Relaxed structures from a DFT study of these cases:
- an O vacancy near the interface of monoclinic HfO2(001) on amorphous SiO2
- an O vacancy with added 2 H near the interface of monoclinic HfO2(001) on amorphous SiO2

They can include metastable forms and reference structures, such as a clean host or a free molecule. Learned potentials proposed many of the starting structures, and made any amorphous part.

A periodic cell (H2Hf50O177Si39, charge +2), relaxed in r2SCAN:
268
Lattice="11.4649 0 0 0.1224 11.5557 0 0 0 26.6217" pbc="T T T"
O 0.588 4.044 0.029
O 3.397 11.366 0.042
O 10.447 1.836 0.088
O 2.864 8.672 0.091
O 7.928 8.805 0.096
H 2.553 2.178 0.232
O 1.155 6.761 0.202
O 6.555 4.35 0.326
O 9.735 5.334 0.396
O 0.58 9.338 0.52
O 7.363 0.296 0.624
O 5.44 7.033 0.71
Hf 5.607 11.384 0.757
Hf 3.536 6.813 0.964
Hf 9.997 9.01 0.972
Hf 0.655 2.214 1.241
Hf 9.075 0.717 1.383
Hf 8.225 4.525 1.493
Hf 0.173 5.594 1.549
Hf 2.393 10.101 1.549
Hf 4.98 3.301 1.561
O 1.23 0.369 1.746
O 3.717 4.886 1.702
Hf 6.822 7.967 1.662
O 8.366 2.625 1.863
O 5.906 9.721 1.91
O 10.633 7.321 1.999
O 5.548 1.477 2.446
O 10.151 10.668 2.386
O 0.883 3.776 2.531
O 7.76 6.205 2.5
O 3.288 8.37 2.558
O 10.792 1.728 2.72
O 8.629 8.65 2.724
O 3.929 10.996 2.679
O 6.422 4.007 2.839
O 1.729 6.235 2.788
O 3.511 2.804 3.048
O 10.097 4.969 2.994
O 8.142 0.5 3.28
O 1.264 9.748 3.262
O 5.857 7.555 3.472
Hf 2.627 4.585 3.694
Hf 9.494 6.977 3.727
Hf 4.856 9.347 3.75
Hf 0.337 11.551 3.667
Hf 7.187 2.223 3.765
Hf 3.988 1.048 4.031
Hf 1.794 7.923 4.142
Hf 8.68 10.267 4.127
Hf 10.86 3.339 4.174
Hf 6.323 5.704 4.221
O 1.956 0.77 4.383
O 8.884 2.985 4.545
O 4.339 5.304 4.468
O 6.667 9.989 4.476
O 11.252 7.483 4.553
O 10.57 10.553 5.039
O 5.873 1.29 5.067
O 1.323 3.633 5.067
O 8.236 5.925 5.117
O 3.665 8.24 5.148
O 11.171 1.48 5.315
O 4.374 10.733 5.311
O 6.631 3.765 5.402
O 2.09 6.07 5.392
O 8.982 8.375 5.365
O 3.602 2.108 5.828
O 10.508 4.449 5.882
O 1.372 8.965 5.892
O 8.289 11.298 5.924
O 5.96 6.592 6.047
Hf 1.613 1.728 6.29
Hf 6.287 10.944 6.319
Hf 8.491 4.046 6.383
Hf 3.928 6.34 6.401
Hf 10.872 8.6 6.361
Hf 9.917 0.41 6.734
Hf 5.332 2.742 6.744
Hf 0.788 5.063 6.799
Hf 7.717 7.338 6.823
Hf 3.12 9.642 6.754
O 2.17 11.446 7.025
O 6.737 9.111 7.104
O 9.013 2.244 7.151
O 4.4 4.533 7.153
O 11.352 6.857 7.245
O 10.895 10.256 7.632
O 6.221 1.03 7.666
O 1.66 3.34 7.685
O 8.589 5.637 7.773
O 4.014 7.936 7.76
O 0.117 1.271 7.937
O 4.788 10.5 7.917
O 7.029 3.604 8.007
O 2.454 5.897 8.033
O 9.365 8.174 8.025
O 8.842 0.069 8.513
O 4.258 2.403 8.514
O 2.011 9.282 8.488
O 11.149 4.684 8.59
O 6.678 7.017 8.68
Hf 7.927 1.86 8.934
Hf 1.102 11.103 8.889
Hf 3.336 4.197 8.995
Hf 5.676 8.793 8.962
Hf 10.241 6.502 9.094
Hf 4.711 0.582 9.303
Hf 0.165 2.881 9.384
Hf 9.391 9.813 9.377
Hf 7.108 5.192 9.473
Hf 2.503 7.545 9.478
O 2.717 0.233 9.666
O 7.4 9.526 9.723
O 9.651 2.415 9.882
O 5.103 4.86 9.873
O 0.543 7.069 9.931
O 11.277 10.123 10.197
O 6.602 0.832 10.26
O 2.032 3.168 10.291
O 8.985 5.366 10.405
O 4.446 7.722 10.389
O 0.472 0.983 10.542
O 5.144 10.224 10.512
O 7.351 3.28 10.552
O 2.846 5.596 10.642
O 9.703 7.918 10.712
O 4.325 1.619 11.062
O 2.126 8.826 11.101
O 8.98 10.946 11.132
O 11.264 3.859 11.254
Hf 2.32 1.201 11.543
O 6.724 6.094 11.512
Hf 9.228 3.605 11.622
Hf 7.07 10.454 11.617
Hf 4.714 5.897 11.659
Hf 0.124 8.237 11.724
Hf 6.139 2.183 11.82
Hf 10.764 11.531 11.844
Hf 3.873 9.454 11.915
Hf 1.56 4.586 12.052
O 3.037 11.13 12.342
Hf 8.414 7.015 12.401
O 7.529 8.746 12.361
O 5.016 3.844 12.506
O 1.474 6.867 12.582
O 11.007 9.822 12.702
O 9.649 1.65 12.803
O 2.549 2.882 12.847
O 7.226 0.654 12.885
O 4.022 7.686 12.999
O 0.718 0.653 13.14
O 7.617 3.057 13.067
O 9.359 4.928 13.104
O 5.466 10.497 13.09
O 10.485 7.062 13.164
O 3.29 5.377 13.289
O 4.782 1.578 13.606
Si 4.001 3.087 13.565
Si 2.725 6.875 13.61
Si 8.262 1.689 13.67
O 0.476 4.769 13.662
Si 10.594 5.582 13.954
Si 5.039 0.03 14.259
O 1.612 9.826 14.262
O 8.057 6.922 14.357
Si 0.853 11.297 14.475
O 10.798 11.038 15.033
O 3.883 3.495 15.077
O 2.309 7.408 15.079
O 3.932 11.012 15.092
O 8.217 1.656 15.289
O 6.15 0.235 15.396
Si 1.604 8.802 15.539
O 8.95 9.124 15.5
O 10.421 5.421 15.551
O 1.542 0.423 15.719
Si 8.204 7.687 15.759
O 11.511 8.642 15.916
Si 10.34 9.782 15.972
Si 6.898 1.374 16.252
Si 2.912 11.122 16.329
O 6.013 2.736 16.427
O 6.742 7.897 16.39
Si 4.62 3.581 16.504
O 2.422 9.604 16.7
O 4.785 5.162 16.782
O 9.001 6.922 16.974
Si 10.235 5.889 17.088
O 3.562 2.973 17.549
O 10.21 10.328 17.469
O 3.447 0.32 17.584
O 0.109 6.631 17.613
O 7.198 0.77 17.718
O 4.553 7.709 17.651
Si 6.066 8.31 17.783
Si 4.165 6.15 17.916
O 6.295 9.895 17.918
O 2.58 5.991 18.064
O 9.997 4.701 18.208
Si 3.11 1.689 18.4
O 1.532 1.699 18.707
Si 7.035 11.075 18.741
Si 1.192 6.377 18.777
Si 10.07 10.573 19.045
O 6.651 7.638 19.159
O 4.886 5.668 19.284
O 10.762 0.353 19.43
O 8.479 10.674 19.378
O 4.007 1.732 19.731
Si 10.7 4.374 19.664
O 0.642 5.178 19.717
O 1.38 7.701 19.67
Si 0.388 1.465 19.833
O 10.766 9.357 19.869
O 5.981 11.398 19.924
O 11.008 2.825 19.956
Si 6.115 6.389 20.031
O 7.318 5.348 20.274
Si 0.735 8.918 20.484
O 1.819 10.135 20.464
Si 4.832 0.781 20.732
O 9.768 4.835 20.915
O 1.174 1.019 21.209
Si 8.294 4.994 21.51
O 5.507 6.788 21.501
O 5.824 1.68 21.636
Si 2.189 11.256 21.584
O 3.796 11.548 21.589
O 5.182 4.157 22.062
O 0.514 8.514 22.051
O 7.726 3.614 22.218
Si 6.238 2.989 22.451
Si 5.048 5.685 22.583
O 8.252 6.252 22.575
O 1.697 10.644 23.037
O 3.564 5.857 23.142
Si 0.716 9.373 23.396
O 6.034 5.805 23.884
Si 7.401 6.654 23.9
O 6.048 2.516 24.02
O 10.748 9.86 23.963
O 7.03 8.186 24.238
O 9.962 0.734 24.328
O 11.172 2.999 24.408
O 1.783 4.544 24.352
O 8.204 10.406 24.51
O 3.512 1.516 24.592
Si 3.224 5.21 24.584
O 1.311 8.442 24.587
O 10.849 5.559 24.702
Si 9.729 10.771 24.792
Si 4.775 2.501 24.99
Si 0.373 4.334 25.029
O 4.202 3.996 25.101
Si 10.989 1.609 25.154
O 8.245 6.097 25.17
Si 7.208 9.403 25.306
O 1.013 0.956 25.514
Si 9.768 6.281 25.649
O 3.371 6.291 25.715
Si 2.613 1.012 25.831
O 5.889 10.188 25.792
O 10.2 7.778 25.963
H 6.347 4.824 26.129
Si 1.362 8.247 26.175
O 9.907 10.769 26.423
O 5.095 1.999 26.529

A periodic cell (H2Hf50O177Si39, charge +1, net moment 1 μB), relaxed in r2SCAN:
268
Lattice="11.4649 0 0 0.1224 11.5557 0 0 0 26.6217" pbc="T T T"
O 0.57 4.074 0.021
O 10.543 1.811 0.063
O 2.904 8.633 0.067
O 7.95 8.88 0.121
O 3.461 11.343 0.116
O 6.08 4.307 0.176
O 1.207 6.736 0.182
O 0.607 9.32 0.484
O 7.422 0.337 0.595
O 9.679 5.283 0.569
Hf 5.648 11.438 0.708
O 5.468 7.018 0.759
H 2.788 2.514 0.903
Hf 3.543 6.787 0.968
Hf 10.013 9.028 0.98
Hf 0.833 2.208 1.194
Hf 7.807 4.556 1.191
Hf 9.129 0.805 1.356
Hf 4.645 3.173 1.496
Hf 0.179 5.581 1.584
Hf 2.427 10.091 1.562
O 8.318 2.753 1.718
Hf 6.835 8.018 1.675
O 1.242 0.327 1.773
O 3.636 4.916 1.793
O 5.869 9.748 1.881
O 10.661 7.36 1.988
O 5.469 1.444 2.389
O 7.782 6.158 2.431
O 10.137 10.711 2.37
O 0.953 3.772 2.529
O 3.311 8.364 2.563
O 10.838 1.764 2.693
O 6.305 4.033 2.721
O 8.635 8.674 2.716
O 1.707 6.293 2.809
O 3.879 10.97 2.773
O 8.16 0.595 3.248
O 10.375 5.133 3.23
O 3.594 2.877 3.299
O 1.253 9.746 3.261
O 5.923 7.593 3.489
Hf 0.224 0.024 3.647
Hf 7.15 2.314 3.673
Hf 2.616 4.646 3.735
Hf 9.529 6.984 3.713
Hf 4.859 9.358 3.757
Hf 3.989 1.035 4.072
Hf 10.883 3.359 4.141
Hf 1.789 7.952 4.14
Hf 8.682 10.327 4.086
Hf 6.331 5.694 4.169
O 1.95 0.793 4.406
O 6.673 10.05 4.443
O 8.867 3.061 4.459
O 4.34 5.408 4.469
O 11.252 7.566 4.56
O 5.896 1.334 5.033
O 10.564 10.567 5.024
O 1.327 3.641 5.103
O 8.24 5.941 5.091
O 3.669 8.263 5.156
O 11.161 1.48 5.316
O 6.61 3.796 5.34
O 4.396 10.74 5.347
O 2.081 6.084 5.408
O 8.972 8.401 5.365
O 3.611 2.025 5.929
O 10.512 4.38 5.949
O 1.38 8.98 5.919
O 8.298 11.312 5.907
O 5.977 6.593 6.04
Hf 1.6 1.74 6.299
Hf 8.496 4.064 6.333
Hf 6.304 10.966 6.307
Hf 3.946 6.362 6.387
Hf 10.864 8.626 6.351
Hf 9.92 0.425 6.708
Hf 5.338 2.758 6.723
Hf 0.783 5.066 6.8
Hf 7.721 7.354 6.787
Hf 3.123 9.659 6.759
O 2.148 11.447 7.037
O 8.975 2.241 7.107
O 4.378 4.536 7.128
O 6.733 9.13 7.092
O 11.33 6.861 7.228
O 10.895 10.282 7.634
O 6.225 1.049 7.652
O 1.668 3.351 7.713
O 8.591 5.654 7.748
O 4.021 7.957 7.765
O 0.109 1.294 7.942
O 4.796 10.521 7.931
O 7.026 3.632 7.973
O 2.458 5.919 8.038
O 9.365 8.197 8.031
O 8.834 0.084 8.507
O 4.307 2.442 8.548
O 2.021 9.302 8.509
O 11.17 4.71 8.618
O 6.684 7.038 8.673
Hf 7.921 1.877 8.901
Hf 1.098 11.116 8.885
Hf 3.334 4.212 8.986
Hf 5.679 8.809 8.951
Hf 10.239 6.517 9.079
Hf 4.712 0.6 9.292
Hf 0.174 2.896 9.382
Hf 7.112 5.209 9.434
Hf 9.389 9.837 9.363
Hf 2.503 7.555 9.468
O 2.715 0.261 9.665
O 7.403 9.535 9.727
O 9.647 2.441 9.855
O 5.106 4.901 9.854
O 0.538 7.099 9.921
O 6.604 0.842 10.247
O 11.27 10.13 10.199
O 2.04 3.178 10.309
O 8.979 5.367 10.38
O 4.445 7.737 10.392
O 0.47 0.995 10.549
O 7.339 3.294 10.527
O 5.145 10.233 10.514
O 2.841 5.604 10.641
O 9.698 7.91 10.735
O 4.327 1.609 11.081
O 2.119 8.832 11.114
O 8.979 10.957 11.134
O 11.263 3.865 11.261
Hf 2.323 1.212 11.544
O 6.73 6.116 11.516
Hf 9.222 3.623 11.59
Hf 4.721 5.918 11.639
Hf 7.067 10.462 11.61
Hf 0.118 8.239 11.724
Hf 6.141 2.194 11.798
Hf 10.765 11.533 11.84
Hf 3.866 9.464 11.908
Hf 1.563 4.591 12.051
O 3.025 11.137 12.35
Hf 8.412 7.032 12.407
O 7.532 8.764 12.383
O 5.018 3.855 12.482
O 1.468 6.865 12.576
O 11.009 9.827 12.708
O 9.65 1.656 12.789
O 7.22 0.665 12.876
O 2.554 2.89 12.865
O 7.619 3.069 13.048
O 4.015 7.706 13.006
O 9.354 4.942 13.081
O 5.457 10.509 13.089
O 0.707 0.656 13.157
O 10.485 7.072 13.201
O 3.295 5.388 13.278
O 4.79 1.6 13.623
Si 8.262 1.7 13.647
Si 4.015 3.112 13.558
Si 2.722 6.881 13.6
O 0.475 4.776 13.67
Si 10.583 5.573 13.955
Si 5.036 0.045 14.253
O 1.602 9.819 14.273
O 8.052 6.921 14.378
Si 0.84 11.289 14.479
O 10.789 11.029 15.048
O 3.941 3.564 15.063
O 2.296 7.397 15.075
O 3.929 11.041 15.098
O 8.22 1.661 15.269
O 6.158 0.222 15.389
O 10.367 5.347 15.548
Si 1.601 8.79 15.544
O 8.943 9.123 15.515
O 1.524 0.404 15.737
Si 8.222 7.674 15.78
O 11.512 8.64 15.951
Si 10.334 9.775 15.987
Si 6.912 1.361 16.236
Si 2.905 11.11 16.331
O 6.022 2.715 16.437
Si 4.64 3.572 16.508
O 6.775 7.852 16.459
O 2.442 9.583 16.695
O 4.84 5.13 16.87
O 9.066 6.937 16.984
Si 10.25 5.846 17.083
O 3.544 2.94 17.5
O 0.193 6.506 17.536
O 10.191 10.32 17.485
O 3.416 0.295 17.609
O 7.226 0.753 17.698
O 4.581 7.678 17.719
Si 6.089 8.295 17.837
O 6.297 9.886 17.929
Si 4.221 6.116 18.003
O 2.641 5.921 18.162
O 9.97 4.722 18.265
Si 3.081 1.685 18.385
O 1.5 1.721 18.686
Si 7.032 11.08 18.735
Si 1.211 6.327 18.77
Si 10.051 10.571 19.058
O 6.673 7.671 19.238
O 10.744 0.355 19.425
O 4.963 5.668 19.372
O 8.463 10.677 19.398
O 1.345 7.702 19.591
O 3.969 1.753 19.722
Si 10.678 4.384 19.719
Si 0.368 1.471 19.821
O 0.623 5.184 19.753
O 10.735 9.353 19.889
O 5.967 11.437 19.894
O 10.985 2.826 19.97
Si 6.159 6.429 20.136
O 7.384 5.431 20.42
O 1.794 10.116 20.404
Si 0.719 8.893 20.452
Si 4.804 0.794 20.711
O 9.785 4.818 21.01
O 1.17 1.005 21.179
Si 2.169 11.228 21.526
O 3.775 11.513 21.531
O 5.77 1.694 21.633
Si 8.32 4.962 21.648
O 5.527 6.83 21.596
O 0.55 8.446 22.012
O 5.224 4.197 22.063
O 7.726 3.548 22.25
Si 6.212 2.979 22.478
Si 5.04 5.697 22.641
O 8.279 6.118 22.825
O 1.664 10.598 22.967
O 3.539 5.837 23.145
Si 0.729 9.292 23.372
O 10.758 9.743 23.948
O 5.983 2.514 24.028
O 5.964 5.793 23.992
Si 7.363 6.578 24.09
O 10.21 0.653 24.294
O 1.574 4.878 24.304
O 7.107 8.149 24.316
O 3.631 1.134 24.436
O 11.272 2.966 24.373
O 8.278 10.418 24.485
Si 3.127 5.141 24.553
O 1.353 8.386 24.564
O 10.574 5.427 24.762
Si 9.818 10.743 24.78
Si 4.651 2.316 24.922
O 3.842 3.708 24.884
Si 0.281 4.359 25.044
Si 11.151 1.592 25.169
Si 2.62 0.204 25.32
Si 7.27 9.441 25.308
O 8.068 6.009 25.471
O 1.228 1.151 25.66
O 5.938 10.233 25.726
O 3.529 6.066 25.77
Si 9.659 6.206 25.819
O 10.127 7.709 26.005
H 5.769 4.89 26.088
Si 1.398 8.222 26.168
O 9.966 10.765 26.404
O 5.043 1.899 26.456

A periodic cell (H2Hf50O177Si39, charge +1, net moment 1 μB), relaxed in r2SCAN:
268
Lattice="11.4649 0 0 0.1224 11.5557 0 0 0 26.6217" pbc="T T T"
O 0.592 4.035 0.042
O 3.377 11.344 0.031
O 10.479 1.807 0.096
O 2.844 8.665 0.087
O 7.915 8.801 0.095
H 2.511 2.154 0.158
O 1.153 6.754 0.208
O 6.396 4.357 0.374
O 9.756 5.357 0.472
O 0.566 9.342 0.522
O 7.362 0.26 0.606
O 5.395 7.056 0.731
Hf 5.601 11.39 0.755
Hf 3.494 6.804 0.97
Hf 9.981 9.012 0.979
Hf 0.658 2.228 1.27
Hf 9.059 0.716 1.38
Hf 4.891 3.28 1.517
Hf 8.137 4.515 1.538
Hf 2.386 10.099 1.549
Hf 0.146 5.594 1.574
O 3.621 4.872 1.69
Hf 6.8 7.968 1.662
O 1.234 0.378 1.753
O 8.32 2.582 1.827
O 5.898 9.735 1.916
O 10.647 7.356 2.021
O 5.506 1.456 2.411
O 10.157 10.681 2.386
O 0.873 3.789 2.548
O 7.751 6.26 2.503
O 3.277 8.379 2.559
O 10.793 1.744 2.738
O 8.622 8.679 2.721
O 3.909 10.991 2.684
O 6.243 4.007 2.811
O 1.724 6.26 2.804
O 3.452 2.788 3.044
O 10.156 5.029 3.092
O 8.126 0.509 3.273
O 1.254 9.754 3.265
O 5.848 7.564 3.481
Hf 0.22 0.006 3.672
Hf 7.214 2.302 3.706
Hf 2.632 4.6 3.688
Hf 9.493 6.995 3.728
Hf 4.857 9.349 3.745
Hf 4.003 1.055 4.012
Hf 1.79 7.934 4.141
Hf 8.679 10.29 4.114
Hf 10.866 3.361 4.189
Hf 6.36 5.681 4.189
O 1.964 0.764 4.394
O 4.342 5.32 4.463
O 6.669 10.002 4.477
O 8.924 2.933 4.595
O 11.252 7.51 4.571
O 5.887 1.325 5.042
O 10.569 10.563 5.042
O 1.331 3.644 5.082
O 8.257 5.938 5.138
O 3.664 8.25 5.15
O 11.194 1.476 5.334
O 4.381 10.743 5.314
O 6.655 3.788 5.384
O 2.092 6.084 5.402
O 8.98 8.391 5.373
O 3.613 2.118 5.822
O 10.521 4.445 5.922
O 1.376 8.986 5.902
O 8.297 11.31 5.929
O 5.975 6.594 6.036
Hf 1.629 1.734 6.284
Hf 6.296 10.962 6.301
Hf 8.508 4.053 6.379
Hf 3.951 6.346 6.378
Hf 10.874 8.612 6.358
Hf 9.924 0.423 6.725
Hf 5.347 2.748 6.714
Hf 3.129 9.651 6.745
Hf 0.805 5.073 6.798
Hf 7.72 7.344 6.808
O 2.185 11.457 7.039
O 4.409 4.538 7.145
O 6.74 9.123 7.102
O 9.033 2.255 7.177
O 11.359 6.867 7.252
O 10.902 10.273 7.636
O 6.234 1.047 7.658
O 1.672 3.35 7.694
O 8.599 5.648 7.785
O 4.025 7.948 7.755
O 0.13 1.28 7.948
O 4.799 10.515 7.918
O 7.038 3.616 8
O 2.47 5.906 8.036
O 9.374 8.186 8.03
O 8.845 0.076 8.518
O 4.269 2.408 8.502
O 2.022 9.29 8.491
O 11.166 4.697 8.608
O 6.68 7.025 8.679
Hf 7.936 1.869 8.927
Hf 5.685 8.803 8.948
Hf 1.112 11.111 8.885
Hf 3.347 4.2 8.98
Hf 10.251 6.51 9.086
Hf 4.722 0.593 9.29
Hf 0.177 2.888 9.379
Hf 9.399 9.825 9.366
Hf 7.12 5.201 9.458
Hf 2.514 7.551 9.462
O 2.729 0.236 9.673
O 7.41 9.527 9.726
O 9.661 2.418 9.893
O 5.114 4.867 9.869
O 0.554 7.083 9.93
O 11.282 10.126 10.198
O 6.608 0.834 10.257
O 2.042 3.171 10.293
O 8.989 5.374 10.414
O 4.45 7.727 10.387
O 0.484 0.987 10.546
O 7.357 3.287 10.547
O 5.154 10.227 10.509
O 2.853 5.597 10.639
O 9.712 7.918 10.722
O 4.335 1.629 11.059
O 2.132 8.839 11.101
O 8.987 10.952 11.135
O 11.275 3.865 11.261
Hf 2.333 1.205 11.537
O 6.732 6.106 11.513
Hf 9.237 3.615 11.614
Hf 4.724 5.907 11.644
Hf 7.079 10.454 11.61
Hf 0.134 8.246 11.717
Hf 6.149 2.188 11.809
Hf 10.771 11.536 11.838
Hf 3.876 9.462 11.905
Hf 1.572 4.59 12.042
Hf 8.428 7.019 12.389
O 7.547 8.751 12.369
O 3.05 11.14 12.354
O 5.027 3.848 12.502
O 1.484 6.876 12.575
O 11.019 9.831 12.705
O 9.658 1.65 12.808
O 2.558 2.887 12.847
O 7.23 0.659 12.883
O 4.028 7.704 13.002
O 0.721 0.656 13.145
O 7.626 3.063 13.062
O 9.375 4.928 13.108
O 5.476 10.497 13.089
O 10.498 7.068 13.171
O 3.304 5.388 13.282
O 4.79 1.582 13.607
Si 4.012 3.093 13.557
Si 2.735 6.882 13.601
Si 8.268 1.694 13.663
O 0.497 4.78 13.665
Si 10.61 5.585 13.951
Si 5.044 0.032 14.25
O 1.616 9.824 14.265
O 8.07 6.919 14.357
Si 0.854 11.294 14.471
O 10.802 11.035 15.04
O 3.896 3.505 15.069
O 2.312 7.404 15.076
O 3.939 11.014 15.09
O 8.219 1.66 15.285
O 6.153 0.233 15.393
Si 1.609 8.797 15.537
O 8.953 9.122 15.512
O 10.432 5.411 15.551
O 1.543 0.416 15.72
Si 8.216 7.677 15.758
O 11.517 8.64 15.924
Si 10.345 9.778 15.976
Si 6.902 1.372 16.245
Si 2.916 11.116 16.323
O 6.015 2.731 16.432
O 6.755 7.873 16.4
Si 4.622 3.577 16.5
O 2.432 9.597 16.697
O 4.792 5.154 16.793
O 9.019 6.919 16.976
Si 10.249 5.881 17.086
O 3.555 2.964 17.535
O 10.214 10.327 17.474
O 3.445 0.312 17.584
O 0.129 6.615 17.61
O 7.207 0.766 17.712
O 4.564 7.702 17.66
Si 6.078 8.301 17.788
Si 4.18 6.144 17.929
O 6.311 9.887 17.905
O 2.596 5.982 18.088
O 10.005 4.699 18.215
Si 3.107 1.684 18.392
O 1.529 1.696 18.705
Si 7.039 11.071 18.732
Si 1.2 6.369 18.785
Si 10.071 10.571 19.049
O 6.656 7.645 19.175
O 4.911 5.664 19.292
O 10.762 0.351 19.435
O 8.479 10.674 19.379
O 4.006 1.732 19.721
Si 10.702 4.372 19.675
O 0.646 5.174 19.726
O 1.377 7.699 19.671
Si 0.391 1.461 19.837
O 10.764 9.353 19.871
O 5.973 11.39 19.903
O 11.012 2.822 19.96
Si 6.128 6.394 20.051
O 7.339 5.366 20.294
Si 0.733 8.915 20.488
O 1.816 10.132 20.456
Si 4.833 0.777 20.719
O 9.774 4.83 20.928
O 1.18 1.012 21.208
Si 8.302 4.99 21.536
O 5.509 6.788 21.515
O 5.832 1.677 21.609
Si 2.192 11.246 21.583
O 3.799 11.54 21.574
O 5.188 4.155 22.036
O 0.513 8.509 22.051
O 7.727 3.599 22.213
Si 6.234 2.982 22.439
Si 5.049 5.673 22.591
O 8.261 6.227 22.617
O 1.706 10.626 23.029
O 3.561 5.839 23.136
Si 0.708 9.369 23.402
O 6.034 5.77 23.89
Si 7.398 6.626 23.943
O 10.74 9.877 23.94
O 6.021 2.501 23.996
O 9.925 0.738 24.336
O 1.74 4.589 24.34
O 7.013 8.159 24.25
O 11.198 2.968 24.421
O 3.491 1.461 24.548
O 8.191 10.379 24.494
Si 3.202 5.199 24.582
O 1.289 8.437 24.592
O 10.794 5.52 24.732
Si 9.709 10.765 24.788
Si 4.741 2.457 24.96
O 4.144 3.944 25.068
Si 0.353 4.324 25.051
Si 10.994 1.574 25.157
O 8.222 6.077 25.224
Si 7.192 9.39 25.31
O 0.998 0.856 25.438
O 3.386 6.27 25.712
Si 9.747 6.258 25.712
Si 2.584 0.961 25.79
O 5.872 10.177 25.779
O 10.188 7.768 25.973
H 6.295 4.73 26.111
Si 1.339 8.243 26.185
O 9.897 10.756 26.412
O 5.073 1.947 26.484
